Relaxed structures: F-43m ErAuSn(100) on Fm-3m HoN(100)

2 cells of ErAuSn(100) on 4 of HoN(100), with [001] along [011]; the film is strained by +3.5% and +3.5% in the plane and −2.9% along its normal. The learned potential PET-MAD placed the film on the substrate, for up to three pairs of terminations. DFT then relaxed up to 6 Å on each side of the interface, with the rest of the substrate held and the rest of the film rigid, and the same atoms of each slab alone.

The interface (14 Au, 14 Er, 40 Ho, 40 N and 14 Sn atoms), relaxed in r2SCAN+rVV10:
122
Lattice="6.8509 0 0 0 6.8509 0 0 0 60.48" pbc="T T F"
Ho 1.713 1.711 7.262
Ho 5.138 1.711 7.262
N 3.421 3.423 7.304
N 6.847 3.423 7.304
Ho 1.713 5.136 7.262
Ho 5.138 5.136 7.262
N 3.421 6.848 7.304
N 6.847 6.848 7.304
N 1.709 1.713 9.638
N 5.134 1.713 9.638
N 1.709 5.138 9.638
N 5.134 5.138 9.638
Ho 0.002 0 9.657
Ho 3.428 0 9.657
Ho 0.002 3.425 9.657
Ho 3.428 3.425 9.657
N 0 0 12.126
N 3.425 0 12.126
Ho 1.713 1.713 12.126
Ho 5.138 1.713 12.126
N 0 3.425 12.126
N 3.425 3.425 12.126
Ho 1.713 5.138 12.126
Ho 5.138 5.138 12.126
Ho 0 0 14.548
Ho 3.425 0 14.548
N 1.713 1.713 14.548
N 5.138 1.713 14.548
Ho 0 3.425 14.548
Ho 3.425 3.425 14.548
N 1.713 5.138 14.548
N 5.138 5.138 14.548
N 0 0 16.97
N 3.425 0 16.97
Ho 1.713 1.713 16.97
Ho 5.138 1.713 16.97
N 0 3.425 16.97
N 3.425 3.425 16.97
Ho 1.713 5.138 16.97
Ho 5.138 5.138 16.97
Ho 0 0 19.392
Ho 3.425 0 19.392
N 1.713 1.713 19.392
N 5.138 1.713 19.392
Ho 0 3.425 19.392
Ho 3.425 3.425 19.392
N 1.713 5.138 19.392
N 5.138 5.138 19.392
N 0 0 21.814
N 3.425 0 21.814
Ho 1.713 1.713 21.814
Ho 5.138 1.713 21.814
N 0 3.425 21.814
N 3.425 3.425 21.814
Ho 1.713 5.138 21.814
Ho 5.138 5.138 21.814
Ho 0 0 24.236
Ho 3.425 0 24.236
N 1.713 1.713 24.236
N 5.138 1.713 24.236
Ho 0 3.425 24.236
Ho 3.425 3.425 24.236
N 1.713 5.138 24.236
N 5.138 5.138 24.236
Ho 5.139 1.713 26.643
Ho 1.714 1.713 26.663
N 0.006 3.431 26.651
N 3.423 3.429 26.696
Ho 1.714 5.139 26.658
Ho 5.139 5.139 26.663
N 0.004 6.848 26.697
N 3.421 6.846 26.651
N 5.139 1.714 28.944
Ho 6.823 0.031 28.982
N 1.714 1.713 28.964
Ho 3.457 3.397 28.982
N 1.714 5.139 28.996
N 5.139 5.139 28.964
Ho 3.443 0.017 29.125
Ho 6.836 3.41 29.123
Au 1.719 5.133 31.227
Sn 3.479 0.039 32.584
Sn 6.81 3.371 32.579
Er 6.792 0.059 32.766
Er 3.5 3.351 32.762
Au 1.721 1.707 34.312
Au 5.145 5.131 34.312
Er 0.011 3.422 35.881
Sn 3.438 3.414 35.912
Sn 0.004 6.849 35.912
Er 3.431 6.842 35.882
Au 5.147 1.707 37.498
Au 1.721 5.132 37.498
Sn 0.009 3.419 39.104
Er 3.434 3.419 39.104
Er 0.009 6.845 39.104
Sn 3.434 6.845 39.104
Au 1.721 1.707 40.71
Au 5.147 5.132 40.71
Er 0.009 3.419 42.317
Sn 3.434 3.419 42.317
Sn 0.009 6.845 42.317
Er 3.434 6.845 42.317
Au 5.147 1.707 43.923
Au 1.721 5.132 43.923
Sn 0.009 3.419 45.529
Er 3.434 3.419 45.529
Er 0.009 6.845 45.529
Sn 3.434 6.845 45.529
Au 1.721 1.707 47.136
Au 5.147 5.132 47.136
Sn 0.015 0.001 48.771
Er 0.011 3.42 48.771
Sn 3.427 3.413 48.772
Er 3.434 6.847 48.774
Au 5.147 1.711 50.401
Au 1.719 5.134 50.402
Er 0.206 0.192 51.986
Er 3.241 3.228 51.987
Sn 3.358 0.073 52.129
Sn 0.084 3.344 52.129
Au 5.147 5.135 53.003

The strained slab of F-43m ErAuSn(100) alone (14 Au, 14 Er and 14 Sn atoms), relaxed in r2SCAN+rVV10:
42
Lattice="6.8509 0 0 0 6.8509 0 0 0 34.56" pbc="T T F"
Au 1.719 5.133 6.732
Sn 3.526 0.089 7.526
Sn 6.765 3.328 7.528
Er 6.671 0.183 7.71
Er 3.62 3.234 7.709
Au 1.721 1.708 9.284
Au 5.145 5.134 9.284
Er 0.008 3.421 10.843
Er 3.432 6.846 10.843
Sn 3.437 3.417 10.866
Sn 0.004 6.849 10.866
Au 5.146 1.708 12.456
Au 1.72 5.133 12.456
Sn 0.008 3.42 14.063
Er 3.433 3.42 14.063
Er 0.008 6.846 14.063
Sn 3.433 6.846 14.063
Au 1.72 1.708 15.669
Au 5.146 5.133 15.669
Er 0.008 3.42 17.275
Sn 3.433 3.42 17.275
Sn 0.008 6.846 17.275
Er 3.433 6.846 17.275
Au 5.146 1.708 18.882
Au 1.72 5.133 18.882
Sn 0.008 3.42 20.488
Er 3.433 3.42 20.488
Er 0.008 6.846 20.488
Sn 3.433 6.846 20.488
Au 1.72 1.708 22.095
Au 5.146 5.133 22.095
Sn 0.014 0.002 23.73
Er 0.01 3.421 23.73
Sn 3.426 3.414 23.731
Er 3.433 6.848 23.733
Au 5.146 1.712 25.36
Au 1.719 5.135 25.361
Er 0.205 0.193 26.945
Er 3.24 3.228 26.946
Sn 3.357 0.074 27.088
Sn 0.083 3.344 27.087
Au 5.146 5.136 27.961
